Relaxed structures: P-31m SrSb2O6(11-20) on C2/c ZnSiO3(100)

1 cell of SrSb2O6(11-20) on 1 of ZnSiO3(100), with [0001] along [001]; the film is strained by −0.5% and −1.2% in the plane and +0.6% along its normal. The learned potential PET-MAD placed the film on the substrate, for up to three pairs of terminations. DFT then relaxed up to 6 Å on each side of the interface, with the rest of the substrate held and the rest of the film rigid, and the same atoms of each slab alone.

The interface (90 O, 14 Sb, 16 Si, 7 Sr and 16 Zn atoms), relaxed in r2SCAN+rVV10:
143
Lattice="5.2836 0 0 0 9.1084 0 0 0 50.4" pbc="T T F"
Zn 5.172 0.915 7.345
O 3.457 6.562 7.637
O 0.855 2.437 7.677
Zn 0.038 6.565 7.677
O 3.376 0.818 7.821
O 1.326 5.003 7.923
O 0.697 8.326 7.877
O 4.047 4.088 7.963
Si 0.297 3.71 8.404
Si 2.955 5.248 8.376
Si 3.31 0.793 9.401
Si 0.705 8.4 9.516
O 4.833 0.364 9.97
O 0.362 3.775 10.041
O 2.956 5.303 10.017
O 2.199 8.814 9.981
O 0.28 6.927 10.074
O 2.929 2.171 10.166
Zn 3.976 6.663 11.146
Zn 1.35 2.385 11.175
Zn 3.999 3.555 11.177
Zn 1.368 5.464 11.215
O 5.099 2.204 12.293
O 2.351 3.783 12.309
O 4.993 5.326 12.309
O 2.457 6.904 12.293
O 3.324 0.255 12.48
O 0.682 8.853 12.48
Si 4.79 0.774 12.973
Si 2.149 8.335 12.973
Si 2.346 3.781 13.941
Si 4.987 5.328 13.941
O 3.812 4.299 14.433
O 1.171 4.809 14.433
O 4.785 0.771 14.604
O 2.037 2.35 14.621
O 4.679 6.758 14.621
O 2.143 8.337 14.604
Zn 3.119 0.946 15.723
Zn 0.477 2.155 15.723
Zn 3.119 6.954 15.723
Zn 0.477 8.162 15.723
O 1.452 0.771 16.843
O 4.2 2.35 16.826
O 1.559 6.758 16.826
O 4.094 8.337 16.843
O 2.425 4.299 17.013
O 5.067 4.809 17.013
Si 3.892 3.781 17.506
Si 1.25 5.328 17.506
Si 1.447 0.774 18.474
Si 4.089 8.335 18.474
O 2.913 0.255 18.967
O 0.272 8.853 18.967
O 3.913 3.763 19.118
O 1.222 5.337 19.147
O 1.129 2.197 19.17
O 3.741 6.932 19.196
Zn 2.18 3.565 20.242
Zn 4.818 5.525 20.179
Zn 4.865 2.419 20.283
Zn 2.203 6.72 20.352
O 3.159 5.05 21.209
O 3.247 2.187 21.262
O 0.611 6.813 21.465
O 4.51 9.079 21.542
O 1.749 0.006 21.6
O 0.529 3.647 21.587
Si 3.14 0.754 21.951
Si 0.485 8.26 22.186
O 3.213 7.056 22.707
Si 3.141 5.481 22.768
Si 0.51 4.043 23.146
O 1.813 4.916 23.519
O 3.166 0.822 23.555
O 4.439 4.866 23.581
O 0.344 8.329 23.898
O 0.461 2.749 24.214
Zn 3.633 8.145 24.179
Zn 3.971 1.994 24.758
O 2.864 3.389 25.449
O 2.477 7.272 25.409
O 2.43 0.861 25.941
Sb 1.141 8.489 25.932
Sb 1.33 2.488 26.055
O 5.208 1.004 26.206
Sr 3.611 5.42 26.336
O 5.142 7.276 26.828
O 0.069 3.782 26.861
O 1.829 8.421 27.857
O 1.98 2.594 27.951
O 1.946 5.511 28.136
Sr 3.541 0.875 28.577
Sb 0.828 3.971 28.708
Sb 0.778 7.029 28.666
O 4.861 5.487 29.1
O 4.939 2.684 29.666
O 4.895 8.262 29.697
O 1.81 3.85 30.42
O 1.805 7.144 30.372
O 1.862 0.925 30.686
Sb 0.756 2.449 31.336
Sr 3.398 5.48 31.336
Sb 0.754 8.511 31.336
O 4.931 0.926 31.985
O 4.939 3.773 32.34
O 4.937 7.189 32.342
O 1.852 2.63 32.992
O 1.855 8.329 32.991
O 1.862 5.48 33.345
Sr 3.398 0.926 33.995
Sb 0.754 3.957 33.995
Sb 0.756 7.004 33.995
O 4.931 5.481 34.644
O 4.937 2.635 35.001
O 4.939 8.327 34.999
O 1.855 3.774 35.65
O 1.852 7.184 35.652
O 1.862 0.925 36.004
Sb 0.756 2.449 36.654
Sr 3.398 5.48 36.654
Sb 0.754 8.511 36.654
O 4.931 0.926 37.303
O 4.939 3.773 37.658
O 4.937 7.189 37.66
O 1.87 2.643 38.301
O 1.872 8.315 38.299
O 1.901 5.48 38.705
Sb 0.773 3.954 39.316
Sb 0.774 7.005 39.315
Sr 3.277 0.926 39.406
O 4.953 5.48 39.982
O 4.853 2.638 40.2
O 4.854 8.323 40.198
O 1.812 3.651 41.003
O 1.81 7.306 41.004
O 1.705 0.925 41.661
Sb 0.435 2.459 41.954
Sr 3.524 5.478 42.016
Sb 0.434 8.5 41.952
O 4.585 0.925 42.479
O 5.019 3.796 43.024
O 5.021 7.16 43.019

The strained slab of P-31m SrSb2O6(11-20) alone (42 O, 14 Sb and 7 Sr atoms), relaxed in r2SCAN+rVV10:
63
Lattice="5.2836 0 0 0 9.1084 0 0 0 32" pbc="T T F"
O 1.787 3.78 6.993
O 1.79 7.169 6.995
O 2.271 0.921 7.639
Sr 3.283 5.474 8.005
Sb 1.096 2.451 8.063
Sb 1.096 8.499 8.063
O 5.101 0.92 8.274
O 4.968 3.612 8.989
O 4.968 7.337 8.989
O 1.923 2.646 9.827
O 1.922 8.305 9.829
O 1.787 5.475 10
Sr 3.53 0.921 10.534
Sb 0.696 3.953 10.683
Sb 0.695 6.997 10.684
O 4.824 5.475 11.236
O 4.908 2.631 11.695
O 4.906 8.319 11.696
O 1.784 3.826 12.349
O 1.782 7.123 12.35
O 1.863 0.92 12.688
Sb 0.757 2.444 13.338
Sr 3.399 5.475 13.338
Sb 0.755 8.506 13.338
O 4.932 0.921 13.987
O 4.94 3.768 14.342
O 4.938 7.184 14.344
O 1.853 2.625 14.994
O 1.856 8.323 14.992
O 1.863 5.475 15.347
Sr 3.399 0.921 15.997
Sb 0.755 3.952 15.997
Sb 0.757 6.999 15.997
O 4.932 5.476 16.646
O 4.938 2.63 17.003
O 4.94 8.322 17.001
O 1.856 3.769 17.652
O 1.853 7.179 17.653
O 1.863 0.92 18.006
Sb 0.757 2.444 18.656
Sr 3.399 5.475 18.656
Sb 0.755 8.506 18.656
O 4.932 0.921 19.305
O 4.94 3.768 19.66
O 4.938 7.184 19.662
O 1.871 2.638 20.303
O 1.873 8.31 20.301
O 1.902 5.475 20.707
Sb 0.774 3.949 21.318
Sb 0.775 7 21.317
Sr 3.278 0.921 21.408
O 4.953 5.475 21.984
O 4.854 2.633 22.202
O 4.855 8.319 22.2
O 1.813 3.646 23.005
O 1.811 7.301 23.006
O 1.706 0.92 23.663
Sb 0.436 2.454 23.956
Sr 3.525 5.473 24.018
Sb 0.435 8.495 23.954
O 4.585 0.92 24.481
O 5.02 3.791 25.026
O 5.021 7.155 25.021
